Relaxed structures from a DFT study of these cases:
- atomic C on the Si-terminated tetragonal WSi2(112) surface; 1.2 C atoms/nm²
- subsurface interstitial C under the Si-terminated tetragonal WSi2(112) surface; 1.2 C atoms/nm²
- inward diffusion of C at the Si-terminated tetragonal WSi2(112) surface; 1.2 C atoms/nm²
- outward diffusion of C at the Si-terminated tetragonal WSi2(112) surface; 1.2 C atoms/nm²
- the transition state for diffusion of C into the Si-terminated tetragonal WSi2(112) surface; 1.2 C atoms/nm²

They can include metastable forms, forms that only their symmetry keeps from distorting, and reference structures, such as a clean host or a free molecule. Many lattices were held, and may come from another functional. Learned potentials proposed many of the starting structures, and made any amorphous part.

A slab (1 C, 48 Si and 20 W atoms), relaxed in rev-vdW-DF2 with the first 20 atoms held:
69
Lattice="9.1245 0 0 -4.5622 9.0855 0 0 0 24" pbc="T T F"
Si 2.281 3.577 5.5
Si 6.843 3.577 5.5
Si -2.281 8.12 5.5
Si 2.281 8.12 5.5
Si 0 2.423 6.17
Si 4.562 2.423 6.17
Si 0 6.966 6.17
Si 4.562 6.966 6.17
W 2.281 1.302 6.821
W 6.843 1.302 6.821
W -2.281 5.844 6.821
W 2.281 5.844 6.821
Si 0 0.18 7.473
Si 4.562 0.18 7.473
Si 0 4.723 7.473
Si 4.562 4.723 7.473
Si 2.281 3.569 8.143
Si 6.843 3.569 8.143
Si -2.281 8.111 8.143
Si 2.281 8.111 8.143
W 0 2.441 8.818
W 4.563 2.439 8.816
W -0.002 6.98 8.82
W 4.564 6.981 8.818
Si 2.28 1.302 9.415
Si 6.843 1.301 9.416
Si -2.282 5.842 9.42
Si 2.281 5.845 9.42
Si -0.001 0.158 10.11
Si 4.564 0.154 10.107
Si 0.003 4.698 10.121
Si 4.565 4.7 10.108
W 2.282 3.575 10.765
W 6.843 3.571 10.778
W -2.282 8.107 10.773
W 2.283 8.111 10.765
Si 4.56 2.449 11.446
Si -0.004 2.455 11.461
Si 0.004 6.981 11.457
Si 4.562 6.989 11.462
Si 2.277 1.295 12.082
Si 6.843 1.297 12.095
Si -2.285 5.832 12.078
Si 2.288 5.839 12.105
W -0.001 0.175 12.731
W 4.559 0.16 12.723
W 0.001 4.706 12.776
W 4.56 4.705 12.754
Si 2.267 3.555 13.353
Si 6.846 3.557 13.38
Si -2.272 8.104 13.353
Si 2.285 8.096 13.353
Si 4.551 2.423 14.121
Si -0.017 2.432 14.202
Si 0.007 7.02 14.237
Si 4.574 7.003 14.236
W 2.28 1.276 14.648
W 6.824 1.261 14.661
W -2.261 5.792 14.704
W 2.323 5.815 14.672
Si -0.038 0.204 15.349
Si 4.528 0.188 15.343
Si 0.202 4.709 15.435
Si 4.594 4.71 15.384
Si 2.504 3.462 15.867
Si 2.165 8.044 15.876
Si -2.496 8.061 15.871
Si 6.628 3.387 16.038
C -1.356 4.755 16.311

A slab (1 C, 48 Si and 20 W atoms), relaxed in rev-vdW-DF2 with the first 20 atoms held:
69
Lattice="9.1245 0 0 -4.5622 9.0855 0 0 0 24" pbc="T T F"
Si 2.281 3.577 5.5
Si 6.843 3.577 5.5
Si -2.281 8.12 5.5
Si 2.281 8.12 5.5
Si 0 2.423 6.17
Si 4.562 2.423 6.17
Si 0 6.966 6.17
Si 4.562 6.966 6.17
W 2.281 1.302 6.821
W 6.843 1.302 6.821
W -2.281 5.844 6.821
W 2.281 5.844 6.821
Si 0 0.18 7.473
Si 4.562 0.18 7.473
Si 0 4.723 7.473
Si 4.562 4.723 7.473
Si 2.281 3.569 8.143
Si 6.843 3.569 8.143
Si -2.281 8.111 8.143
Si 2.281 8.111 8.143
W 0 2.441 8.816
W 4.562 2.44 8.82
W 0 6.98 8.819
W 4.562 6.984 8.818
Si 2.281 1.302 9.42
Si 6.844 1.303 9.42
Si -2.283 5.845 9.422
Si 2.281 5.845 9.421
Si 0.001 0.168 10.096
Si 4.564 0.154 10.103
Si 0 4.696 10.11
Si 4.563 4.699 10.114
W 2.287 3.569 10.772
W 6.839 3.57 10.772
W -2.278 8.117 10.772
W 2.279 8.117 10.772
Si 0 6.993 11.449
Si 0 2.437 11.467
Si 4.563 2.437 11.456
Si 4.563 6.992 11.457
Si 2.28 1.296 12.09
Si 6.846 1.297 12.09
Si -2.285 5.839 12.1
Si 2.287 5.839 12.099
W 0.001 0.129 12.721
W 0.002 4.71 12.738
W 4.563 4.705 12.741
W 4.563 0.157 12.762
Si 2.281 3.548 13.36
Si 6.846 3.55 13.363
Si -2.297 8.081 13.384
Si 2.299 8.081 13.381
Si 0.005 6.991 14.149
Si 4.564 2.461 14.227
Si 4.564 6.972 14.189
Si -0.001 2.721 14.35
W 2.216 1.252 14.647
W 6.907 1.252 14.645
W -2.262 5.799 14.672
W 2.267 5.797 14.674
C -0.003 0.904 14.794
Si 4.564 0.217 15.372
Si 4.567 4.723 15.351
Si 0.001 4.814 15.444
Si 2.364 3.481 15.917
Si 6.781 3.483 15.93
Si 2.156 7.998 15.937
Si -2.102 7.989 15.954
Si 4.608 8.7 16.098

A slab (1 C, 48 Si and 20 W atoms), relaxed in rev-vdW-DF2 with the first 20 atoms held:
69
Lattice="9.1245 0 0 -4.5622 9.0855 0 0 0 24" pbc="T T F"
Si 2.281 3.577 5.5
Si 6.843 3.577 5.5
Si -2.281 8.12 5.5
Si 2.281 8.12 5.5
Si 0 2.423 6.17
Si 4.562 2.423 6.17
Si 0 6.966 6.17
Si 4.562 6.966 6.17
W 2.281 1.302 6.821
W 6.843 1.302 6.821
W -2.281 5.844 6.821
W 2.281 5.844 6.821
Si 0 0.18 7.473
Si 4.562 0.18 7.473
Si 0 4.723 7.473
Si 4.562 4.723 7.473
Si 2.281 3.569 8.143
Si 6.843 3.569 8.143
Si -2.281 8.111 8.143
Si 2.281 8.111 8.143
W 0.001 2.437 8.816
W 4.561 2.436 8.825
W 0.003 6.984 8.819
W 4.559 6.981 8.816
Si 2.28 1.301 9.42
Si 6.844 1.299 9.419
Si -2.279 5.843 9.412
Si 2.279 5.845 9.422
Si -0.001 0.154 10.106
Si 4.561 0.151 10.121
Si 0.008 4.703 10.111
Si 4.565 4.698 10.11
W 6.847 3.567 10.746
W 2.286 3.565 10.77
W -2.27 8.113 10.753
W 2.27 8.118 10.782
Si 4.555 6.984 11.449
Si -0.001 2.445 11.466
Si 4.566 2.444 11.474
Si 0.003 7.003 11.489
Si 2.281 1.287 12.099
Si 6.845 1.293 12.087
Si -2.261 5.822 12.07
Si 2.282 5.849 12.11
W 0.013 0.152 12.732
W 0.019 4.699 12.727
W 4.568 4.708 12.729
W 4.557 0.175 12.847
Si 6.846 3.552 13.323
Si -2.331 8.053 13.297
Si 2.315 3.548 13.351
Si 2.268 8.119 13.4
Si 0.048 2.466 14.239
Si 4.58 6.97 14.198
Si 4.62 2.471 14.278
Si 0.001 7.064 14.307
W 2.356 1.201 14.646
W 6.945 1.325 14.637
W -2.273 5.794 14.623
W 2.275 5.809 14.659
C -0.443 8.864 15.148
Si 0.06 0.181 15.338
Si 0.044 4.75 15.337
Si 4.586 4.722 15.349
Si 7.035 3.514 15.839
Si -2.061 7.973 15.816
Si 2.309 3.445 15.853
Si 2.576 8 15.949
Si 5.301 0.483 16.406

A slab (1 C, 48 Si and 20 W atoms), relaxed in rev-vdW-DF2 with the first 20 atoms held:
69
Lattice="9.1245 0 0 -4.5622 9.0855 0 0 0 24" pbc="T T F"
Si 2.281 3.577 5.5
Si 6.843 3.577 5.5
Si -2.281 8.12 5.5
Si 2.281 8.12 5.5
Si 0 2.423 6.17
Si 4.562 2.423 6.17
Si 0 6.966 6.17
Si 4.562 6.966 6.17
W 2.281 1.302 6.821
W 6.843 1.302 6.821
W -2.281 5.844 6.821
W 2.281 5.844 6.821
Si 0 0.18 7.473
Si 4.562 0.18 7.473
Si 0 4.723 7.473
Si 4.562 4.723 7.473
Si 2.281 3.569 8.143
Si 6.843 3.569 8.143
Si -2.281 8.111 8.143
Si 2.281 8.111 8.143
W -0.001 2.441 8.831
W 4.562 2.443 8.822
W -0.001 6.98 8.826
W 4.564 6.98 8.83
Si 2.279 1.303 9.421
Si 6.841 1.295 9.413
Si -2.281 5.845 9.413
Si 2.281 5.844 9.422
Si -0.001 0.151 10.11
Si 4.555 0.154 10.109
Si 0.005 4.699 10.107
Si 4.563 4.706 10.124
W 2.292 3.582 10.792
W 6.833 3.565 10.769
W -2.281 8.107 10.778
W 2.271 8.11 10.778
Si 4.557 2.446 11.435
Si 0.023 2.439 11.454
Si 0.006 6.979 11.453
Si 4.551 6.99 11.462
Si 2.257 1.292 12.103
Si 6.838 1.262 12.078
Si -2.272 5.836 12.076
Si 2.305 5.847 12.124
W -0.005 0.151 12.738
W 4.555 0.167 12.738
W 0.013 4.711 12.741
W 4.565 4.686 12.796
Si 7.09 3.451 13.221
Si 2.261 3.569 13.408
Si -2.301 8.098 13.377
Si 2.267 8.108 13.408
Si 4.392 2.317 14.064
Si -0.007 7.012 14.234
Si 4.539 7.029 14.231
Si -0.018 2.472 14.361
C 5.726 3.67 14.521
W 6.807 1.3 14.646
W -2.313 5.819 14.624
W 2.245 1.251 14.693
W 2.269 5.799 14.689
Si -0.054 0.168 15.37
Si 4.565 0.179 15.395
Si -0.08 4.764 15.394
Si 4.566 4.965 15.71
Si -2.221 8.019 15.927
Si 2 3.479 15.961
Si 2.279 8.062 15.962
Si 6.494 3.547 16.349

A slab (1 C, 48 Si and 20 W atoms), relaxed in rev-vdW-DF2 with the first 20 atoms held:
69
Lattice="9.1245 0 0 -4.5622 9.0855 0 0 0 24" pbc="T T F"
Si 2.281 3.577 5.5
Si 6.843 3.577 5.5
Si -2.281 8.12 5.5
Si 2.281 8.12 5.5
Si 0 2.423 6.17
Si 4.562 2.423 6.17
Si 0 6.966 6.17
Si 4.562 6.966 6.17
W 2.281 1.302 6.821
W 6.843 1.302 6.821
W -2.281 5.844 6.821
W 2.281 5.844 6.821
Si 0 0.18 7.473
Si 4.562 0.18 7.473
Si 0 4.723 7.473
Si 4.562 4.723 7.473
Si 2.281 3.569 8.143
Si 6.843 3.569 8.143
Si -2.281 8.111 8.143
Si 2.281 8.111 8.143
W 0.001 2.43 8.843
W 4.56 2.44 8.836
W 0.004 6.98 8.828
W 4.55 6.985 8.823
Si 2.299 1.287 9.423
Si 6.838 1.301 9.434
Si 2.283 5.847 9.424
Si -2.289 5.862 9.409
Si -0.003 0.116 10.117
Si 4.567 0.151 10.125
Si 0.025 4.707 10.07
Si 4.552 4.704 10.11
W 6.817 3.622 10.711
W 2.285 3.563 10.791
W -2.284 8.099 10.782
W 2.294 8.122 10.798
Si 0.186 2.296 11.38
Si 4.585 2.425 11.482
Si -0.005 6.99 11.467
Si 4.558 6.97 11.484
Si -2.315 5.844 12.116
Si 2.282 5.82 12.107
Si 6.848 1.234 12.2
Si 2.316 1.257 12.158
C -1.205 3.03 12.377
W -0.017 4.721 12.692
W 0.019 0.099 12.796
W 4.558 0.129 12.767
W 4.57 4.653 12.758
Si 2.262 3.52 13.401
Si 2.29 8.043 13.419
Si -2.272 8.06 13.398
Si 6.657 3.521 13.651
Si 4.531 2.399 14.338
Si 4.564 6.94 14.252
Si -0.008 6.989 14.265
Si 0.024 2.324 14.646
W 2.274 1.224 14.704
W -2.268 5.769 14.681
W 2.265 5.753 14.674
W 6.831 1.176 14.763
Si 0.021 4.704 15.33
Si -0.002 0.02 15.445
Si 4.525 0.109 15.406
Si 4.586 4.714 15.415
Si 2.505 3.44 15.976
Si -2.295 7.967 15.959
Si 2.16 7.959 15.957
Si 7.138 3.416 16.081

A slab (1 C, 48 Si and 20 W atoms), relaxed in rev-vdW-DF2 with the first 20 atoms held:
69
Lattice="9.1245 0 0 -4.5622 9.0855 0 0 0 24" pbc="T T F"
Si 2.281 3.577 5.5
Si 6.843 3.577 5.5
Si -2.281 8.12 5.5
Si 2.281 8.12 5.5
Si 0 2.423 6.17
Si 4.562 2.423 6.17
Si 0 6.966 6.17
Si 4.562 6.966 6.17
W 2.281 1.302 6.821
W 6.843 1.302 6.821
W -2.281 5.844 6.821
W 2.281 5.844 6.821
Si 0 0.18 7.473
Si 4.562 0.18 7.473
Si 0 4.723 7.473
Si 4.562 4.723 7.473
Si 2.281 3.569 8.143
Si 6.843 3.569 8.143
Si -2.281 8.111 8.143
Si 2.281 8.111 8.143
W 0 2.434 8.832
W 4.562 2.434 8.826
W -0.01 6.985 8.831
W 4.573 6.987 8.828
Si 2.281 1.291 9.405
Si 6.843 1.297 9.417
Si -2.281 5.85 9.433
Si 2.28 5.847 9.412
Si -0.005 0.149 10.11
Si 4.57 0.148 10.106
Si -0.006 4.701 10.112
Si 4.569 4.701 10.108
W 2.279 3.581 10.746
W 6.846 3.573 10.776
W -2.285 8.125 10.843
W 2.284 8.112 10.776
Si -0.013 2.43 11.462
Si 4.58 2.428 11.451
Si -0.012 6.97 11.48
Si 4.574 6.964 11.468
Si 2.293 1.393 12.012
Si 6.841 1.273 12.086
Si 2.276 5.83 12.079
Si -2.279 5.822 12.153
W 4.518 0.142 12.743
W 0.018 4.675 12.728
W 4.544 4.673 12.716
W 0.047 0.128 12.78
C -2.28 8.763 12.952
Si 6.848 3.48 13.35
Si 2.274 3.568 13.363
Si 2.285 8.078 13.358
Si 4.554 2.464 14.227
Si -0.029 6.913 14.223
Si 4.529 6.863 14.162
Si 0 2.454 14.251
W 6.832 1.23 14.63
W 2.305 1.301 14.607
W 2.276 5.806 14.646
Si -2.38 7.864 14.559
W -2.283 5.536 14.711
Si -0.09 0.23 15.449
Si 4.533 0.23 15.394
Si 0.022 4.65 15.382
Si 4.501 4.655 15.363
Si 2.22 3.496 15.94
Si 1.963 7.983 15.88
Si 6.663 3.365 15.954
Si -2.714 8.822 16.739

A slab (1 C, 48 Si and 20 W atoms), relaxed in rev-vdW-DF2 with the first 20 atoms held:
69
Lattice="9.1245 0 0 -4.5622 9.0855 0 0 0 24" pbc="T T F"
Si 2.281 3.577 5.5
Si 6.843 3.577 5.5
Si -2.281 8.12 5.5
Si 2.281 8.12 5.5
Si 0 2.423 6.17
Si 4.562 2.423 6.17
Si 0 6.966 6.17
Si 4.562 6.966 6.17
W 2.281 1.302 6.821
W 6.843 1.302 6.821
W -2.281 5.844 6.821
W 2.281 5.844 6.821
Si 0 0.18 7.473
Si 4.562 0.18 7.473
Si 0 4.723 7.473
Si 4.562 4.723 7.473
Si 2.281 3.569 8.143
Si 6.843 3.569 8.143
Si -2.281 8.111 8.143
Si 2.281 8.111 8.143
W 4.558 2.452 8.832
W 0.025 6.975 8.82
W 4.556 6.986 8.838
W -0.001 2.427 8.872
Si 2.305 1.309 9.409
Si 6.823 1.322 9.438
Si -2.284 5.802 9.395
Si 2.271 5.85 9.446
Si -0.054 0.158 10.074
Si 4.592 0.189 10.118
Si -0.016 4.706 10.138
Si 4.538 4.695 10.118
W -2.15 8.041 10.633
W 2.24 3.56 10.805
W 6.805 3.585 10.79
W 2.265 8.145 10.821
Si -0.08 2.495 11.542
Si 4.527 2.487 11.498
Si 0.011 6.992 11.502
Si 4.477 6.964 11.454
C -3.472 8.663 11.878
Si -2.292 5.838 12.105
Si 6.744 1.348 12.153
Si 2.265 1.373 12.203
Si 2.232 5.862 12.162
W 4.5 0.183 12.764
W -0.044 4.743 12.778
W 4.515 4.761 12.759
W 8.903 0.321 13.043
Si 2.205 3.613 13.431
Si 6.783 3.601 13.418
Si 2.177 8.121 13.446
Si -2.281 8.146 13.522
Si 4.484 2.514 14.299
Si -0.072 7.046 14.304
Si -0.079 2.566 14.413
Si 4.446 7.082 14.464
W 2.199 1.328 14.742
W 2.201 5.845 14.737
W -2.371 5.886 14.67
W 6.722 1.326 14.755
Si 4.437 0.219 15.413
Si -0.102 4.788 15.414
Si 4.502 4.761 15.382
Si -0.102 0.242 15.623
Si 2.31 3.535 15.972
Si 6.738 3.56 15.972
Si 1.991 8.064 15.981
Si -2.484 8.063 16.06

A slab (1 C, 48 Si and 20 W atoms), relaxed in rev-vdW-DF2 with the first 20 atoms held:
69
Lattice="9.1245 0 0 -4.5622 9.0855 0 0 0 24" pbc="T T F"
Si 2.281 3.577 5.5
Si 6.843 3.577 5.5
Si -2.281 8.12 5.5
Si 2.281 8.12 5.5
Si 0 2.423 6.17
Si 4.562 2.423 6.17
Si 0 6.966 6.17
Si 4.562 6.966 6.17
W 2.281 1.302 6.821
W 6.843 1.302 6.821
W -2.281 5.844 6.821
W 2.281 5.844 6.821
Si 0 0.18 7.473
Si 4.562 0.18 7.473
Si 0 4.723 7.473
Si 4.562 4.723 7.473
Si 2.281 3.569 8.143
Si 6.843 3.569 8.143
Si -2.281 8.111 8.143
Si 2.281 8.111 8.143
W 0 2.437 8.827
W 4.562 2.436 8.827
W -0.009 6.986 8.825
W 4.571 6.986 8.826
Si 2.28 1.292 9.412
Si 6.842 1.298 9.416
Si -2.281 5.85 9.434
Si 2.28 5.845 9.412
Si -0.002 0.154 10.107
Si 4.566 0.153 10.109
Si -0.005 4.7 10.113
Si 4.57 4.698 10.122
W 2.288 3.584 10.746
W 6.84 3.574 10.773
W -2.276 8.125 10.824
W 2.277 8.113 10.776
Si 4.565 6.973 11.447
Si -0.012 2.435 11.46
Si 4.568 2.427 11.454
Si -0.008 6.969 11.464
Si 6.842 1.274 12.081
Si 2.273 1.382 12.054
Si -2.275 5.836 12.145
Si 2.27 5.832 12.083
W 0.053 0.129 12.739
W 0.005 4.677 12.726
W 4.507 0.138 12.754
W 4.552 4.683 12.757
C -2.273 8.683 12.956
Si 6.841 3.491 13.346
Si 2.27 3.571 13.354
Si 2.29 8.089 13.374
Si 4.58 6.941 14.09
Si 4.572 2.447 14.211
Si -0.003 6.911 14.2
Si -0.001 2.47 14.262
W 6.844 1.23 14.617
W 2.257 1.3 14.626
W 2.292 5.814 14.633
W -2.269 5.582 14.686
Si -2.256 7.948 14.707
Si 0.001 0.173 15.412
Si 4.496 0.268 15.428
Si 0.061 4.676 15.375
Si 4.556 4.725 15.472
Si 7.048 3.392 15.923
Si 2.473 3.464 15.874
Si 1.875 8.039 15.943
Si 3.965 7.007 16.608

A slab (1 C, 48 Si and 20 W atoms), relaxed in rev-vdW-DF2 with the first 20 atoms held:
69
Lattice="9.1245 0 0 -4.5622 9.0855 0 0 0 24" pbc="T T F"
Si 2.281 3.577 5.5
Si 6.843 3.577 5.5
Si -2.281 8.12 5.5
Si 2.281 8.12 5.5
Si 0 2.423 6.17
Si 4.562 2.423 6.17
Si 0 6.966 6.17
Si 4.562 6.966 6.17
W 2.281 1.302 6.821
W 6.843 1.302 6.821
W -2.281 5.844 6.821
W 2.281 5.844 6.821
Si 0 0.18 7.473
Si 4.562 0.18 7.473
Si 0 4.723 7.473
Si 4.562 4.723 7.473
Si 2.281 3.569 8.143
Si 6.843 3.569 8.143
Si -2.281 8.111 8.143
Si 2.281 8.111 8.143
W 0.001 2.44 8.818
W 4.562 2.44 8.807
W 0 6.977 8.81
W 4.562 6.98 8.808
Si 2.278 1.301 9.419
Si 6.845 1.301 9.419
Si -2.28 5.84 9.419
Si 2.279 5.841 9.419
Si 4.564 0.15 10.105
Si 0.001 0.159 10.11
Si 0.002 4.696 10.121
Si 4.564 4.707 10.134
W 2.281 3.566 10.773
W 6.845 3.566 10.773
W -2.274 8.112 10.757
W 2.275 8.112 10.756
Si 4.563 2.436 11.413
Si 4.563 6.99 11.429
Si 0 2.459 11.485
Si 0.001 6.964 11.456
Si 2.273 1.3 12.095
Si 6.855 1.299 12.098
Si -2.284 5.834 12.105
Si 2.287 5.834 12.103
W 0.001 0.164 12.727
W 4.565 0.151 12.714
W 0.001 4.701 12.743
W 4.564 4.715 12.707
Si 2.259 3.563 13.39
Si 6.868 3.562 13.392
Si -2.269 8.089 13.353
Si 2.282 8.087 13.353
Si 4.568 2.377 14.011
Si 4.56 7.011 14.047
Si -0.005 6.988 14.264
Si 0.006 2.484 14.42
W 2.307 1.255 14.648
W 6.827 1.247 14.654
W -2.292 5.808 14.683
W 2.308 5.806 14.681
Si -0.022 0.183 15.335
Si 4.539 0.184 15.337
Si 0.005 4.76 15.407
Si 4.567 5.304 15.728
Si -2.399 8.044 15.841
Si 2.107 8.027 15.843
Si 2.915 3.369 15.922
Si 6.228 3.365 15.923
C 4.571 3.768 16.692

A slab (1 C, 48 Si and 20 W atoms), relaxed in rev-vdW-DF2 with the first 20 atoms held:
69
Lattice="9.1245 0 0 -4.5622 9.0855 0 0 0 24" pbc="T T F"
Si 2.281 3.577 5.5
Si 6.843 3.577 5.5
Si -2.281 8.12 5.5
Si 2.281 8.12 5.5
Si 0 2.423 6.17
Si 4.562 2.423 6.17
Si 0 6.966 6.17
Si 4.562 6.966 6.17
W 2.281 1.302 6.821
W 6.843 1.302 6.821
W -2.281 5.844 6.821
W 2.281 5.844 6.821
Si 0 0.18 7.473
Si 4.562 0.18 7.473
Si 0 4.723 7.473
Si 4.562 4.723 7.473
Si 2.281 3.569 8.143
Si 6.843 3.569 8.143
Si -2.281 8.111 8.143
Si 2.281 8.111 8.143
W 0.004 2.439 8.816
W 4.56 2.441 8.819
W -0.002 6.979 8.817
W 4.562 6.979 8.824
Si 2.282 1.302 9.422
Si 6.84 1.3 9.412
Si -2.281 5.844 9.419
Si 2.278 5.842 9.419
Si -0.001 0.155 10.109
Si 4.558 0.16 10.113
Si 0.003 4.697 10.105
Si 4.565 4.693 10.121
W 2.278 8.111 10.745
W 2.294 3.575 10.782
W 6.831 3.571 10.753
W -2.286 8.108 10.769
Si 0.005 2.441 11.448
Si 4.559 2.459 11.49
Si 0 6.989 11.466
Si 4.558 6.987 11.472
Si 2.28 1.306 12.11
Si 6.827 1.28 12.071
Si -2.282 5.831 12.095
Si 2.281 5.836 12.085
W -0.006 0.165 12.729
W 4.543 0.157 12.731
W -0.012 4.695 12.731
W 4.568 4.718 12.85
Si 6.893 3.512 13.295
Si 2.276 8.096 13.319
Si 2.293 3.575 13.4
Si -2.304 8.091 13.35
Si -0.014 2.433 14.186
Si -0.06 7.009 14.245
Si 4.563 2.524 14.314
Si 4.497 7.012 14.265
W 6.842 1.252 14.625
W -2.347 5.743 14.637
W 2.181 5.868 14.634
W 2.283 1.267 14.659
C 5.009 4.312 15.172
Si 4.495 0.233 15.348
Si -0.054 4.728 15.335
Si -0.05 0.201 15.351
Si 6.633 3.43 15.802
Si -2.533 7.973 15.844
Si 1.978 8.05 15.824
Si 1.983 3.454 15.954
Si 3.803 5.024 16.4

A slab (1 C, 48 Si and 20 W atoms), relaxed in rev-vdW-DF2 with the first 20 atoms held:
69
Lattice="9.1245 0 0 -4.5622 9.0855 0 0 0 24" pbc="T T F"
Si 2.281 3.577 5.5
Si 6.843 3.577 5.5
Si -2.281 8.12 5.5
Si 2.281 8.12 5.5
Si 0 2.423 6.17
Si 4.562 2.423 6.17
Si 0 6.966 6.17
Si 4.562 6.966 6.17
W 2.281 1.302 6.821
W 6.843 1.302 6.821
W -2.281 5.844 6.821
W 2.281 5.844 6.821
Si 0 0.18 7.473
Si 4.562 0.18 7.473
Si 0 4.723 7.473
Si 4.562 4.723 7.473
Si 2.281 3.569 8.143
Si 6.843 3.569 8.143
Si -2.281 8.111 8.143
Si 2.281 8.111 8.143
W -0.001 2.439 8.817
W 4.564 2.442 8.819
W -0.002 6.982 8.819
W 4.564 6.98 8.821
Si 2.281 1.301 9.415
Si 6.842 1.301 9.417
Si -2.281 5.842 9.419
Si 2.28 5.844 9.421
Si 0 0.154 10.108
Si 4.565 0.159 10.11
Si -0.001 4.7 10.109
Si 4.562 4.698 10.121
W 2.278 3.573 10.766
W 6.843 3.571 10.779
W -2.279 8.107 10.772
W 2.282 8.111 10.767
Si -0.001 2.448 11.446
Si 4.563 2.457 11.465
Si 0.003 6.99 11.46
Si 4.558 6.98 11.458
Si 2.286 1.294 12.082
Si 6.839 1.296 12.096
Si -2.275 5.832 12.075
Si 2.277 5.838 12.106
W 0.002 0.162 12.727
W 4.561 0.175 12.728
W 0.002 4.704 12.755
W 4.565 4.71 12.773
Si 2.295 3.555 13.35
Si -2.293 8.102 13.349
Si 6.836 3.557 13.377
Si 2.284 8.096 13.355
Si 0.008 2.42 14.126
Si 4.578 2.438 14.215
Si -0.025 7.003 14.223
Si 4.541 7.02 14.256
W 2.284 1.273 14.65
W 6.856 1.257 14.667
W -2.294 5.795 14.701
W 2.241 5.812 14.673
Si -0.009 0.186 15.345
Si 4.549 0.2 15.34
Si -0.032 4.712 15.383
Si 4.366 4.702 15.432
Si 2.059 3.461 15.863
Si 2.114 8.037 15.878
Si -2.261 8.073 15.87
Si 7.055 3.39 16.034
C 5.922 4.765 16.315

A slab (1 C, 48 Si and 20 W atoms), relaxed in rev-vdW-DF2 with the first 20 atoms held:
69
Lattice="9.1245 0 0 -4.5622 9.0855 0 0 0 24" pbc="T T F"
Si 2.281 3.577 5.5
Si 6.843 3.577 5.5
Si -2.281 8.12 5.5
Si 2.281 8.12 5.5
Si 0 2.423 6.17
Si 4.562 2.423 6.17
Si 0 6.966 6.17
Si 4.562 6.966 6.17
W 2.281 1.302 6.821
W 6.843 1.302 6.821
W -2.281 5.844 6.821
W 2.281 5.844 6.821
Si 0 0.18 7.473
Si 4.562 0.18 7.473
Si 0 4.723 7.473
Si 4.562 4.723 7.473
Si 2.281 3.569 8.143
Si 6.843 3.569 8.143
Si -2.281 8.111 8.143
Si 2.281 8.111 8.143
W -0.001 2.439 8.816
W 4.564 2.442 8.819
W -0.002 6.982 8.818
W 4.564 6.98 8.821
Si 2.281 1.301 9.415
Si 6.842 1.301 9.417
Si -2.281 5.842 9.42
Si 2.281 5.845 9.421
Si 0.001 0.154 10.107
Si 4.565 0.159 10.111
Si -0.001 4.7 10.109
Si 4.562 4.698 10.12
W 2.279 3.574 10.765
W 6.843 3.571 10.779
W -2.278 8.107 10.773
W 2.281 8.111 10.767
Si -0.001 2.449 11.445
Si 4.563 2.457 11.464
Si 0.001 6.989 11.461
Si 4.557 6.98 11.459
Si 2.286 1.295 12.082
Si 6.841 1.297 12.095
Si -2.275 5.832 12.077
Si 2.277 5.838 12.106
W 0.002 0.162 12.722
W 4.562 0.175 12.73
W 0.002 4.704 12.756
W 4.564 4.707 12.775
Si 2.295 3.555 13.35
Si 6.838 3.558 13.379
Si -2.297 8.104 13.353
Si 2.283 8.095 13.352
Si 0.01 2.419 14.126
Si 4.579 2.433 14.205
Si -0.019 7.006 14.228
Si 4.548 7.024 14.255
W 2.286 1.275 14.651
W 6.86 1.255 14.665
W -2.297 5.795 14.704
W 2.241 5.815 14.674
Si 0.017 0.184 15.343
Si 4.57 0.2 15.341
Si -0.031 4.713 15.384
Si 4.365 4.707 15.43
Si 2.056 3.465 15.862
Si 2.223 8.044 15.878
Si -2.15 8.068 15.88
Si 7.057 3.387 16.034
C 5.921 4.757 16.312

A slab (1 C, 48 Si and 20 W atoms), relaxed in rev-vdW-DF2 with the first 20 atoms held:
69
Lattice="9.1245 0 0 -4.5622 9.0855 0 0 0 24" pbc="T T F"
Si 2.281 3.577 5.5
Si 6.843 3.577 5.5
Si -2.281 8.12 5.5
Si 2.281 8.12 5.5
Si 0 2.423 6.17
Si 4.562 2.423 6.17
Si 0 6.966 6.17
Si 4.562 6.966 6.17
W 2.281 1.302 6.821
W 6.843 1.302 6.821
W -2.281 5.844 6.821
W 2.281 5.844 6.821
Si 0 0.18 7.473
Si 4.562 0.18 7.473
Si 0 4.723 7.473
Si 4.562 4.723 7.473
Si 2.281 3.569 8.143
Si 6.843 3.569 8.143
Si -2.281 8.111 8.143
Si 2.281 8.111 8.143
W -0.009 2.433 8.828
W 4.566 2.433 8.819
W 0.01 6.993 8.825
W 4.555 6.987 8.806
Si 2.278 1.302 9.421
Si 6.838 1.301 9.437
Si -2.277 5.844 9.413
Si 2.277 5.852 9.425
Si -0.01 0.16 10.112
Si 4.57 0.163 10.134
Si -0.006 4.703 10.109
Si 4.552 4.68 10.094
W 2.269 3.565 10.761
W 6.831 3.572 10.779
W -2.275 8.122 10.774
W 2.286 8.101 10.876
Si 4.547 2.431 11.446
Si 4.612 6.951 11.359
Si -0.027 2.437 11.463
Si 0.008 7.012 11.459
Si 2.276 1.293 12.105
Si -2.269 5.842 12.084
Si 2.287 5.85 12.083
Si 6.795 1.302 12.177
W 9.032 0.107 12.728
W -0.005 4.725 12.716
W 4.558 4.717 12.739
W 4.515 0.191 12.784
C 2.696 7.733 13.037
Si 2.246 3.543 13.337
Si 6.833 3.594 13.367
Si -2.35 8.127 13.368
Si 4.541 6.989 13.939
Si -0.112 6.912 14.09
Si 4.518 2.484 14.173
Si -0.018 2.541 14.281
W 2.315 5.784 14.605
Si 1.781 8.195 14.597
W 2.193 1.281 14.663
W 6.82 1.458 14.73
W -2.325 5.846 14.693
Si -0.118 0.249 15.38
Si 4.568 4.691 15.367
Si 0.046 4.766 15.358
Si 4.522 0.492 15.617
Si 2.4 3.48 15.884
Si -1.966 8.087 15.861
Si 7.012 3.598 15.979
Si 4.042 6.992 16.283
